Relaxed point defects in GaSe3Pt (P-3m1)

Each is one defect in a periodic cell, named by the atoms that it adds and removes. Nearby atoms may have rearranged, and its site needn't be the most stable one. Unless it was free, the lattice is the bulk crystal's, which may come from another functional.

Se in place of one Ga atom (Ga13Pt14Se43, charge -2, atomic moments summing to 0.6 μB), loosely relaxed in r2SCAN+rVV10:
70
Lattice="-7.4411 -6.4441 0 1.8603 -9.6662 0 -3.7205 0 19.3275" pbc="T T T"
Se -7.527 -6.466 0.531
Ga -3.751 -12.98 1.22
Ga 0.071 -6.506 1.235
Ga -1.684 -9.72 1.338
Ga -5.614 -9.51 1.347
Ga -3.878 -6.54 1.35
Ga -1.853 -3.058 1.36
Se -3.722 -10.771 2.243
Se -1.821 -7.503 2.349
Se -3.72 -4.326 2.354
Se -0.017 -4.308 2.365
Se -5.564 -13.978 2.455
Se -0.175 -10.84 2.81
Se -5.402 -7.635 2.802
Se -3.714 -12.92 5.473
Se -5.557 -9.714 5.491
Se -1.864 -9.692 5.484
Se -7.424 -6.475 5.484
Se -3.687 -6.477 5.505
Se 0.018 -6.477 5.502
Se -1.844 -3.274 5.493
Pt -5.562 -11.845 6.813
Pt -7.424 -8.62 6.792
Pt -3.713 -8.616 6.814
Pt 0.011 -8.622 6.799
Pt -5.568 -5.387 6.797
Pt -1.838 -5.394 6.831
Pt -3.708 -2.172 6.787
Se -5.574 -14.003 8.125
Se -3.704 -10.758 8.115
Se -7.401 -10.737 8.135
Se -5.59 -7.512 8.123
Se -1.854 -7.547 8.131
Se -3.706 -4.3 8.115
Se -1.844 -1.093 8.101
Se -7.46 -15.044 11.196
Se -5.583 -11.833 11.192
Se -7.448 -8.589 11.185
Se -3.725 -8.608 11.195
Se -5.592 -5.377 11.194
Se -1.885 -5.386 11.187
Se -3.73 -2.143 11.193
Pt -5.595 -13.966 12.512
Pt -7.453 -10.738 12.484
Pt -3.734 -10.741 12.515
Pt -9.312 -7.514 12.51
Pt -5.59 -7.516 12.506
Pt -1.874 -7.515 12.515
Pt -3.737 -4.287 12.506
Se -7.457 -12.863 13.813
Se -9.301 -9.656 13.809
Se -5.609 -9.659 13.812
Se -1.875 -9.656 13.823
Se -7.444 -6.442 13.823
Se -3.737 -6.416 13.818
Se -5.601 -3.218 13.826
Se -3.856 -8.472 16.698
Se -9.163 -5.281 16.706
Se -3.73 -2.216 16.792
Se -5.566 -11.77 16.998
Se -9.292 -11.733 17.017
Se -7.417 -8.586 17.042
Se -5.621 -5.306 17.143
Ga -1.861 -9.556 17.564
Ga -7.441 -12.907 18.12
Ga -3.693 -6.453 18.14
Ga -5.47 -9.62 18.211
Ga -9.336 -9.541 18.225
Ga -7.547 -6.434 18.228
Ga -5.55 -3.084 18.238
